Relaxed surfaces of HfVW (Imma)

Miller indices refer to the conventional cell with roughly a = 5.3 Å, b = 5.3 Å, c = 7.4 Å. A slab's termination, or an adsorbate's site, needn't be the most stable one. Unless it was free, the lattice is the bulk crystal's, which may come from another functional.

A (001) slab with Hf2V2 beyond the crystal's formula (Hf8V8W6), relaxed in r2SCAN:
22
Lattice="5.2608 0 0 0 5.2731 0 0 0 27.9413" pbc="T T F"
Hf 0 1.318 7.723
V 2.63 2.697 8.502
V 2.63 5.213 8.502
Hf 0 3.955 9.393
W 1.318 1.318 10.266
W 3.943 1.318 10.266
Hf 2.63 3.955 11.181
V 0 0.004 12.123
V 0 2.632 12.123
Hf 2.63 1.318 13.033
W 1.315 3.955 13.971
W 3.946 3.955 13.971
Hf 0 1.318 14.908
V 2.63 0.004 15.818
V 2.63 2.632 15.818
Hf 0 3.955 16.76
W 1.312 1.318 17.675
W 3.948 1.318 17.675
Hf 2.63 3.955 18.548
V 0 2.697 19.439
V 0 5.213 19.439
Hf 2.63 1.318 20.218

A (001) slab with Hf4W2 beyond the crystal's formula (Hf14V10W12), relaxed in r2SCAN:
36
Lattice="5.2731 0 0 0 10.5216 0 0 0 26.09" pbc="T T F"
Hf 0.163 0.007 7.374
V 2.612 0.009 7.677
Hf 1.366 7.919 8.545
Hf 1.366 2.612 8.557
W 3.967 1.342 9.331
W 3.967 9.183 9.311
W 3.967 3.98 9.418
W 3.967 6.537 9.396
Hf 1.328 0.004 10.254
Hf 1.327 5.259 10.327
V 0.001 7.86 11.144
V 0.005 2.661 11.17
V 2.639 2.663 11.19
V 2.643 7.859 11.162
Hf 3.959 0.006 12.114
Hf 3.958 5.257 12.124
W 1.318 1.315 13.045
W 1.318 6.576 13.045
W 1.318 9.205 13.007
W 1.318 3.947 13.083
Hf 3.951 2.625 13.976
Hf 3.951 7.895 13.966
V 2.635 5.292 14.946
V 5.267 5.293 14.928
V 2.632 10.491 14.92
V 5.271 10.489 14.9
Hf 1.309 2.626 15.836
Hf 1.31 7.893 15.763
W 3.943 6.615 16.694
W 3.943 9.172 16.672
W 3.942 1.289 16.759
W 3.943 3.969 16.779
Hf 1.27 0.019 17.533
Hf 1.271 5.233 17.545
V 0.025 2.622 18.413
Hf 2.473 2.623 18.716

A (001) slab with Hf2W2 beyond the crystal's formula (Hf8V6W8), relaxed in r2SCAN:
22
Lattice="5.2608 0 0 0 5.2731 0 0 0 27.9354" pbc="T T F"
Hf 0 3.955 7.739
W 1.306 1.318 8.434
W 3.955 1.318 8.434
Hf 2.63 3.955 9.376
V 0 0.017 10.275
V 0 2.62 10.275
Hf 2.63 1.318 11.169
W 1.315 3.955 12.115
W 3.946 3.955 12.115
Hf 0 1.318 13.041
V 2.63 0 13.968
V 2.63 2.637 13.968
Hf 0 3.955 14.894
W 1.315 1.318 15.82
W 3.946 1.318 15.82
Hf 2.63 3.955 16.766
V 0 2.653 17.66
V 0 5.256 17.66
Hf 2.63 1.318 18.56
W 1.306 3.955 19.502
W 3.955 3.955 19.502
Hf 0 1.318 20.197

A (001) slab with Hf2V4 beyond the crystal's formula (Hf14V16W12), relaxed in r2SCAN:
42
Lattice="5.2608 0 0 0 10.5461 0 0 0 27.9413" pbc="T T F"
Hf 0 1.318 7.814
V 2.63 2.938 8.514
V 2.63 4.81 8.48
V 2.63 8.373 8.48
V 2.63 10.245 8.514
Hf 0 3.927 9.467
Hf 0 9.256 9.467
W 1.317 6.591 10.158
W 3.943 6.591 10.158
W 1.315 1.318 10.292
W 3.946 1.318 10.292
Hf 2.63 3.976 11.234
Hf 2.63 9.207 11.234
V 0 2.643 12.142
V 0 5.316 12.104
V 0 7.866 12.104
V 0 10.539 12.142
Hf 2.63 1.318 13.041
Hf 2.63 6.591 13.023
W 1.315 3.975 13.971
W 3.946 3.975 13.971
W 1.315 9.208 13.971
W 3.946 9.208 13.971
Hf 0 1.318 14.901
Hf 0 6.591 14.919
V 2.63 2.643 15.8
V 2.63 5.316 15.838
V 2.63 7.866 15.838
V 2.63 10.539 15.8
Hf 0 3.976 16.707
Hf 0 9.207 16.707
W 1.315 1.318 17.649
W 3.945 1.318 17.649
W 1.313 6.591 17.783
W 3.948 6.591 17.783
Hf 2.63 3.927 18.475
Hf 2.63 9.256 18.475
V 0 2.938 19.427
V 0 10.245 19.427
V 0 4.81 19.462
V 0 8.373 19.462
Hf 2.63 1.318 20.127

A (001) slab with Hf8W2 beyond the crystal's formula (Hf18V10W12), relaxed in r2SCAN:
40
Lattice="5.2608 0 0 0 10.5461 0 0 0 26.09" pbc="T T F"
Hf 0 5.264 7.328
Hf 0 7.894 7.341
Hf 0 0.27 7.382
V 0 2.574 7.71
Hf 2.63 1.41 8.512
Hf 2.63 6.599 8.468
W 1.315 9.265 9.321
W 3.945 9.265 9.321
W 1.313 3.951 9.38
W 3.947 3.951 9.38
Hf 0 6.61 10.216
Hf 0 1.322 10.31
V 2.63 5.28 11.144
V 2.63 7.918 11.145
V 2.63 2.628 11.225
V 2.63 10.54 11.185
Hf 0 3.962 12.14
Hf 0 9.228 12.119
W 1.315 6.604 13.015
W 3.945 6.604 13.015
W 1.315 1.306 13.076
W 3.946 1.306 13.076
Hf 2.63 3.947 13.95
Hf 2.63 9.228 13.971
V 0 2.63 14.946
V 0 5.281 14.865
V 0 7.916 14.905
V 0 10.538 14.945
Hf 2.63 6.588 15.78
Hf 2.63 1.3 15.874
W 1.317 3.959 16.71
W 3.944 3.959 16.71
W 1.315 9.19 16.769
W 3.946 9.19 16.769
Hf 0 1.31 17.622
Hf 0 6.499 17.578
V 2.63 5.335 18.38
Hf 2.63 0.016 18.749
Hf 2.63 7.64 18.709
Hf 2.63 2.645 18.762

A (001) slab with Hf2V6 beyond the crystal's formula (Hf14V18W12), relaxed in r2SCAN:
44
Lattice="5.2731 0 0 0 10.5216 0 0 0 27.9413" pbc="T T F"
Hf 1.318 5.1 7.732
V 1.318 0.294 8.097
V 0.049 2.605 8.437
V 2.587 2.605 8.437
V 3.019 7.919 8.464
V 4.891 7.919 8.464
Hf 3.955 0.083 9.421
Hf 3.955 5.218 9.4
W 1.318 6.586 10.16
W 1.318 9.211 10.185
W 1.318 3.949 10.3
W 1.318 1.339 10.38
Hf 3.955 2.638 11.21
Hf 3.955 7.893 11.187
V 0.013 5.282 12.109
V 2.623 5.282 12.109
V 0.001 10.499 12.139
V 2.635 10.499 12.139
Hf 1.318 7.896 12.982
Hf 1.318 2.626 13.071
W 3.955 6.581 13.946
W 3.955 1.31 13.996
W 3.955 3.946 13.971
W 3.955 9.206 13.971
Hf 1.318 5.265 14.87
Hf 1.318 10.517 14.959
V 0.013 2.61 15.833
V 2.623 2.61 15.833
V 0.001 7.914 15.802
V 2.635 7.914 15.802
Hf 3.955 5.254 16.731
Hf 3.955 10.519 16.754
W 1.318 3.942 17.641
W 1.318 6.552 17.562
W 1.318 1.305 17.782
W 1.318 9.201 17.756
Hf 3.955 2.673 18.541
Hf 3.955 7.808 18.521
V 0.049 5.286 19.504
V 2.587 5.286 19.504
V 3.019 10.494 19.477
V 4.891 10.494 19.477
V 1.318 7.597 19.844
Hf 1.318 2.791 20.209

A (001) slab with Hf2V6 beyond the crystal's formula (Hf6V10W4), relaxed in r2SCAN:
20
Lattice="5.2608 0 0 0 5.2731 0 0 0 26.09" pbc="T T F"
V 1.529 1.318 7.738
V 3.732 1.318 7.738
Hf 2.63 3.955 8.491
V 0 0.062 9.318
V 0 2.574 9.318
Hf 2.63 1.318 10.313
W 1.31 3.955 11.176
W 3.95 3.955 11.176
Hf 0 1.318 12.13
V 2.63 0 13.045
V 2.63 2.637 13.045
Hf 0 3.955 13.96
W 1.31 1.318 14.914
W 3.95 1.318 14.914
Hf 2.63 3.955 15.777
V 0 2.699 16.772
V 0 5.211 16.772
Hf 2.63 1.318 17.599
V 1.529 3.955 18.352
V 3.732 3.955 18.352

A (001) slab with Hf12V4 beyond the crystal's formula (Hf20V12W8), relaxed in r2SCAN:
40
Lattice="5.2731 0 0 0 10.5216 0 0 0 26.09" pbc="T T F"
Hf 1.91 1.26 7.379
Hf 1.91 4 7.379
Hf 0.727 6.521 7.379
Hf 0.727 9.261 7.379
Hf 4.283 2.63 8.463
Hf 3.626 7.891 8.463
V 0.05 0.081 9.406
V 0.05 5.18 9.406
V 2.586 5.342 9.406
V 2.586 10.441 9.406
Hf 1.475 2.63 10.235
Hf 1.162 7.891 10.235
W 4.026 1.319 11.191
W 4.026 3.941 11.191
W 3.884 6.58 11.191
W 3.884 9.202 11.191
Hf 1.318 0 12.125
Hf 1.318 5.261 12.125
V 2.713 2.63 13.037
V 5.197 7.891 13.037
V 0.076 2.63 13.053
V 2.56 7.891 13.053
Hf 3.955 0 13.965
Hf 3.955 5.261 13.965
W 1.389 1.319 14.899
W 1.389 3.941 14.899
W 1.247 6.58 14.899
W 1.247 9.202 14.899
Hf 4.111 2.63 15.855
Hf 3.798 7.891 15.855
V 2.687 0.081 16.684
V 2.687 5.18 16.684
V 5.223 5.342 16.684
V 5.223 10.441 16.684
Hf 1.647 2.63 17.627
Hf 0.99 7.891 17.627
Hf 4.546 1.26 18.711
Hf 4.546 4 18.711
Hf 3.363 6.521 18.711
Hf 3.363 9.261 18.711
